Relaxed surfaces of MgP2Ge3 (I-4m2)

Miller indices refer to the conventional cell with roughly a = 4.0 Å, c = 16.8 Å. A slab's termination, or an adsorbate's site, needn't be the most stable one. Unless it was free, the lattice is the bulk crystal's, which may come from another functional.

A (116) slab (18 Ge, 6 Mg and 12 P atoms), relaxed in r2SCAN:
36
Lattice="5.5651 0 0 0 12.0436 0 0 0 24.5017" pbc="T T F"
Ge 1.237 8.566 6.812
P 1.732 0.272 7.018
P 1.045 4.658 7.209
Mg 2.508 2.603 7.537
Ge 2.316 6.543 7.654
Ge 2.69 10.424 7.675
Mg 0.173 0.484 9.014
Ge 0.16 8.384 9.177
P 4.43 10.388 9.192
P 4.237 2.552 9.303
Ge 5.535 4.509 9.299
Ge 4.147 6.497 9.281
P 1.452 0.635 11.217
Ge 2.837 2.561 11.242
P 1.457 8.493 11.173
Mg 2.878 10.589 11.223
Ge 1.445 4.582 11.254
Ge 2.845 6.586 11.349
Ge 0.063 0.615 13.153
Ge 4.227 2.619 13.248
Ge 0.054 4.64 13.26
P 4.235 6.566 13.285
Mg 0.095 8.656 13.279
P 4.24 10.752 13.328
Ge 1.364 0.704 15.221
Ge 2.752 2.692 15.203
P 1.454 4.649 15.198
P 1.647 8.857 15.31
Ge 2.942 10.861 15.325
Mg 2.956 6.717 15.487
Ge 5.098 0.658 16.848
Ge 5.473 8.821 16.826
Mg 5.291 4.598 16.965
P 3.828 2.543 17.293
P 4.515 6.93 17.483
Ge 4.019 10.679 17.69

A (103) slab (15 Ge, 5 Mg and 10 P atoms), relaxed in r2SCAN with the first 6 atoms held:
30
Lattice="3.9351 0 0 -1.9676 10.4979 0 0 0 28.221" pbc="T T F"
Ge 0 0.348 13.668
Mg 1.968 3.86 13.677
Ge 0 7.372 13.686
P 1.968 1.466 14.428
Ge 1.968 8.556 14.491
P 0 5.148 14.553
Ge 1.968 1.063 6.871
Ge 0 4.565 7.19
Mg 1.968 8.208 7.613
P 1.968 5.716 7.821
Ge 0 2.199 7.883
P 0 9.543 8.141
Ge 0 2.578 10.326
Mg 1.968 6.041 10.434
Ge 0 9.551 10.489
P 1.968 3.651 11.144
Ge 0 0.282 11.228
P 0 7.342 11.318
Ge 0 5.19 16.838
Mg 1.968 1.582 16.934
Ge 1.968 8.624 17.068
P 0 3.005 17.576
Ge 1.968 6.237 17.843
P 0 9.732 17.891
Ge 0 3.39 19.865
Ge 1.968 4.947 20.018
Mg 1.968 0.113 20.37
Ge 1.968 7.101 21.144
P 0 1.577 21.189
P 0 8.253 21.687

A (114) slab (30 Ge, 10 Mg and 20 P atoms), relaxed in r2SCAN:
60
Lattice="5.5651 0 0 0 20.6238 0 0 0 26.0327" pbc="T T F"
Ge 5.115 12.617 7.294
Ge 2.952 19.4 7.302
P 1.078 18.223 7.808
P 3.871 8.265 7.91
Ge 5.165 10.234 8.06
P 1.505 13.632 8.424
Mg 2.333 16.087 8.389
P 4.341 3.796 8.488
Mg 5.22 6.2 8.624
Ge 3.133 12.016 9.228
Ge 4.024 20.576 9.309
Ge 5.361 2.065 9.416
Ge 1.426 10.272 9.693
Ge 5.45 18.577 9.805
Ge 2.761 8.307 10.017
P 4.114 16.608 10.147
P 1.415 6.393 10.368
Mg 0.06 14.516 10.438
Mg 2.897 4.316 10.544
P 1.477 2.261 11.005
P 4.263 12.572 11.204
Ge 2.807 0.338 11.417
Ge 0.072 10.724 11.675
Ge 1.38 18.991 11.732
Ge 4.212 8.744 11.95
Ge 2.817 17.032 12.103
Ge 0.041 6.765 12.309
P 1.407 15.18 12.447
P 4.174 4.895 12.688
Mg 0.006 2.804 13.016
Mg 2.687 13.115 13.016
P 4.174 0.712 13.345
P 1.407 11.051 13.586
Ge 0.041 19.466 13.724
Ge 2.817 9.199 13.93
Ge 4.212 17.487 14.083
Ge 1.38 7.24 14.301
Ge 0.072 15.507 14.358
Ge 2.807 5.269 14.616
P 4.263 13.659 14.828
P 1.477 3.346 15.028
Mg 2.897 1.291 15.489
Mg 0.06 11.715 15.595
P 1.415 19.838 15.664
P 4.114 9.623 15.886
Ge 2.761 17.924 16.016
Ge 5.45 7.654 16.228
Ge 1.426 15.959 16.339
Ge 5.361 3.542 16.616
Ge 4.024 5.655 16.723
Ge 3.133 14.215 16.805
Mg 5.22 20.031 17.409
P 4.341 1.811 17.545
Mg 2.333 10.144 17.644
P 1.505 12.599 17.609
Ge 5.165 15.997 17.972
P 3.871 17.966 18.122
P 1.078 8.008 18.225
Ge 2.952 6.831 18.731
Ge 5.115 13.614 18.738
